Relaxed crystal structures

Sr2Mn2CmO7 (I4/mmm), relaxed in r2SCAN:
{"group": "I4/mmm", "cell": {"a": 3.842, "c": 19.938}, "sites": [["Sr", "4e", 0, 0, 0.183], ["Mn", "4e", 0, 0, 0.403], ["Cm", "2a", 0, 0, 0], ["O", "2b", 0, 0, 0.5], ["O", "4e", 0, 0, 0.3073], ["O", "8g", 0, 0.5, 0.0902]]}

Sr4MnO6 (I4/mmm), relaxed in r2SCAN:
{"group": "I4/mmm", "cell": {"a": 3.739, "c": 22.768}, "sites": [["Mn", "2a", 0, 0, 0], ["Sr", "4e", 0, 0, 0.4197], ["Sr", "4e", 0, 0, 0.1946], ["O", "4c", 0, 0.5, 0], ["O", "4e", 0, 0, 0.0857], ["O", "4e", 0, 0, 0.3059]]}

CsMn3O6 (Cm), relaxed in r2SCAN:
{"group": "Cm", "cell": {"a": 4.998, "b": 8.658, "c": 7.389, "beta": 104.22}, "sites": [["Mn", "2a", 0, 0, 0], ["Mn", "4b", -0.0014, 0.3332, 0.0051], ["O", "2a", 0.3704, 0, 0.1442], ["O", "4b", 0.3872, 0.3339, 0.1383], ["O", "2a", 0.617, 0, 0.8696], ["O", "4b", 0.6158, 0.3393, 0.8643], ["Cs", "2a", 0.1663, 0, 0.5057]]}

MnAg9O2 (P-3m1), relaxed in r2SCAN:
{"group": "P-3m1", "cell": {"a": 2.917, "c": 25.353}, "sites": [["Mn", "1a", 0, 0, 0], ["O", "2d", "1/3", "2/3", 0.0393], ["Ag", "2d", "1/3", "2/3", 0.1302], ["Ag", "2c", 0, 0, 0.2213], ["Ag", "2d", "2/3", "1/3", 0.3141], ["Ag", "2d", "1/3", "2/3", 0.4071], ["Ag", "1b", 0, 0, 0.5]]}

Mn2Ag15O3 (P-3m1), relaxed in r2SCAN:
{"group": "P-3m1", "cell": {"a": 2.936, "c": 42.075}, "sites": [["O", "1a", 0, 0, 0], ["Mn", "2d", "1/3", "2/3", 0.0325], ["O", "2d", "2/3", "1/3", 0.0549], ["Ag", "2d", "2/3", "1/3", 0.1098], ["Ag", "2c", 0, 0, 0.1645], ["Ag", "2d", "1/3", "2/3", 0.2205], ["Ag", "2d", "2/3", "1/3", 0.2765], ["Ag", "2c", 0, 0, 0.3324], ["Ag", "2d", "1/3", "2/3", 0.3883], ["Ag", "2d", "2/3", "1/3", 0.4441], ["Ag", "1b", 0, 0, 0.5]]}

Mn2Ag15O3 (Cm), relaxed in r2SCAN:
{"group": "Cm", "cell": {"a": 5.094, "b": 2.943, "c": 41.91, "beta": 90.19}, "sites": [["Mn", "2a", 0, 0, 0], ["Mn", "2a", 0.3097, 0, 0.0653], ["Ag", "2a", 0.0034, 0, 0.6443], ["Ag", "2a", 0.007, 0, 0.8119], ["Ag", "2a", 0.328, 0, 0.2534], ["Ag", "2a", 0.3317, 0, 0.421], ["Ag", "2a", 0.3354, 0, 0.5884], ["Ag", "2a", 0.3393, 0, 0.7559], ["Ag", "2a", 0.3426, 0, 0.9226], ["Ag", "2a", 0.6602, 0, 0.1974], ["Ag", "2a", 0.6635, 0, 0.3652], ["Ag", "2a", 0.6675, 0, 0.5326], ["Ag", "2a", 0.6715, 0, 0.7001], ["Ag", "2a", 0.6748, 0, 0.8679], ["Ag", "2a", 0.9919, 0, 0.1426], ["Ag", "2a", 0.9958, 0, 0.3093], ["Ag", "2a", 0.9997, 0, 0.4768], ["O", "2a", 0.3425, 0, 0.9775], ["O", "2a", 0.628, 0, 0.033], ["O", "2a", 0.9873, 0, 0.088]]}

Mn2Hg15O3 (C2/m), relaxed in r2SCAN:
{"group": "C2/m", "cell": {"a": 5.78, "b": 2.934, "c": 51.885, "beta": 93.85}, "sites": [["O", "2a", 0, 0, 0], ["Mn", "4i", 0.4044, 0, 0.0261], ["O", "4i", 0.2566, 0.5, 0.0415], ["Hg", "4i", 0.2553, -0.5, 0.0928], ["Hg", "4i", 0.7939, 0, 0.1525], ["Hg", "4i", 0.3287, -0.5, 0.2116], ["Hg", "4i", 0.8626, 0, 0.2701], ["Hg", "4i", 0.3984, 0, 0.3272], ["Hg", "4i", 0.9334, 0, 0.3849], ["Hg", "4i", 0.4666, 0, 0.4426], ["Hg", "2c", 0, 0, 0.5]]}
